Relaxed structures: Fm-3m Al(100) on Fm-3m HoTe(100)

9 cells of Al(100) on 4 of HoTe(100), with [01-1] along [011]; the film is strained by +2.0% and +2.0% in the plane and −2.0% along its normal. The learned potential PET-MAD placed the film on the substrate, for up to three pairs of terminations. DFT then relaxed up to 6 Å on each side of the interface, with the rest of the substrate held and the rest of the film rigid, and the same atoms of each slab alone.

The interface (Al54Ho16Te16), relaxed in r2SCAN+rVV10:
86
Lattice="8.6106 0 0 0 8.6106 0 0 0 38.4" pbc="T T F"
Te 0.009 4.272 7.649
Te 4.314 4.272 7.649
Te 0.009 8.578 7.649
Te 4.314 8.578 7.649
Ho 2.161 2.12 8.339
Ho 6.466 2.12 8.339
Ho 2.161 6.425 8.339
Ho 6.466 6.425 8.339
Ho 0.009 4.268 10.755
Ho 4.314 4.268 10.755
Ho 0.009 8.573 10.755
Ho 4.314 8.573 10.755
Te 2.162 2.118 11.298
Te 6.467 2.118 11.298
Te 2.162 6.424 11.298
Te 6.467 6.424 11.298
Te 0.002 4.27 14.186
Te 4.316 4.27 14.185
Ho 2.159 6.425 14.216
Te 0.004 8.582 14.183
Te 4.314 8.583 14.186
Ho 2.159 2.123 14.285
Ho 6.464 6.428 14.285
Ho 6.464 2.119 14.36
Te 2.152 6.427 17.202
Te 2.153 2.122 17.31
Te 6.458 6.427 17.31
Te 6.459 2.121 17.412
Ho 0.095 4.371 18.217
Ho 4.208 4.371 18.217
Ho 0.095 8.484 18.217
Ho 4.209 8.484 18.216
Al 2.147 6.426 20.614
Al 2.148 0.603 20.728
Al 2.148 3.638 20.728
Al 4.935 6.426 20.728
Al 7.971 6.426 20.728
Al 5.002 0.67 20.926
Al 7.904 0.67 20.925
Al 5.002 3.571 20.926
Al 7.904 3.572 20.924
Al 0.755 2.121 22.736
Al 3.539 2.121 22.736
Al 0.742 5.021 22.739
Al 3.552 5.021 22.739
Al 6.453 5.034 22.736
Al 0.742 7.831 22.739
Al 3.552 7.831 22.739
Al 6.452 7.818 22.736
Al 6.453 2.121 22.757
Al 5.008 0.677 24.635
Al 7.896 0.677 24.636
Al 5.008 3.566 24.636
Al 7.897 3.566 24.636
Al 2.147 0.674 24.676
Al 2.147 3.568 24.676
Al 2.147 6.426 24.691
Al 5.005 6.427 24.676
Al 7.899 6.427 24.676
Al 0.711 2.122 26.687
Al 3.581 2.122 26.687
Al 6.452 2.122 26.687
Al 0.711 4.992 26.687
Al 3.581 4.992 26.687
Al 6.452 4.992 26.687
Al 0.711 7.862 26.687
Al 3.581 7.862 26.687
Al 6.452 7.862 26.687
Al 2.146 0.686 28.667
Al 5.016 0.686 28.667
Al 7.886 0.686 28.667
Al 2.146 3.556 28.667
Al 5.016 3.556 28.667
Al 7.886 3.556 28.667
Al 2.146 6.426 28.667
Al 5.016 6.426 28.667
Al 7.886 6.426 28.667
Al 0.709 2.119 30.665
Al 3.579 2.119 30.665
Al 6.45 2.119 30.665
Al 0.709 4.989 30.665
Al 3.579 4.989 30.665
Al 6.45 4.989 30.665
Al 0.709 7.859 30.665
Al 3.579 7.859 30.665
Al 6.45 7.859 30.665

The strained slab of Fm-3m Al(100) alone (Al54), relaxed in r2SCAN+rVV10:
54
Lattice="8.6106 0 0 0 8.6106 0 0 0 23.04" pbc="T T F"
Al 2.144 0.69 6.609
Al 5.014 0.69 6.608
Al 7.884 0.69 6.608
Al 2.144 3.56 6.609
Al 5.014 3.56 6.608
Al 7.884 3.56 6.608
Al 2.144 6.43 6.609
Al 5.014 6.43 6.609
Al 7.884 6.43 6.608
Al 0.709 2.125 8.551
Al 3.579 2.125 8.551
Al 6.449 2.125 8.551
Al 0.709 4.995 8.551
Al 3.579 4.995 8.551
Al 6.449 4.995 8.551
Al 0.709 7.865 8.551
Al 3.579 7.865 8.551
Al 6.449 7.865 8.551
Al 2.144 0.69 10.457
Al 5.014 0.69 10.457
Al 7.884 0.69 10.457
Al 2.144 3.56 10.457
Al 5.014 3.56 10.457
Al 7.884 3.56 10.457
Al 2.144 6.43 10.457
Al 5.014 6.43 10.457
Al 7.884 6.43 10.457
Al 0.709 2.126 12.511
Al 3.579 2.126 12.511
Al 6.45 2.126 12.511
Al 0.709 4.996 12.511
Al 3.579 4.996 12.511
Al 6.45 4.996 12.511
Al 0.709 7.866 12.511
Al 3.579 7.866 12.511
Al 6.45 7.866 12.511
Al 2.143 0.69 14.491
Al 5.014 0.69 14.491
Al 7.884 0.69 14.491
Al 2.143 3.56 14.491
Al 5.014 3.56 14.491
Al 7.884 3.56 14.491
Al 2.143 6.43 14.491
Al 5.014 6.43 14.491
Al 7.884 6.43 14.491
Al 0.707 2.123 16.489
Al 3.578 2.123 16.489
Al 6.448 2.123 16.489
Al 0.707 4.993 16.489
Al 3.578 4.993 16.489
Al 6.448 4.993 16.489
Al 0.707 7.863 16.489
Al 3.578 7.863 16.489
Al 6.448 7.863 16.489
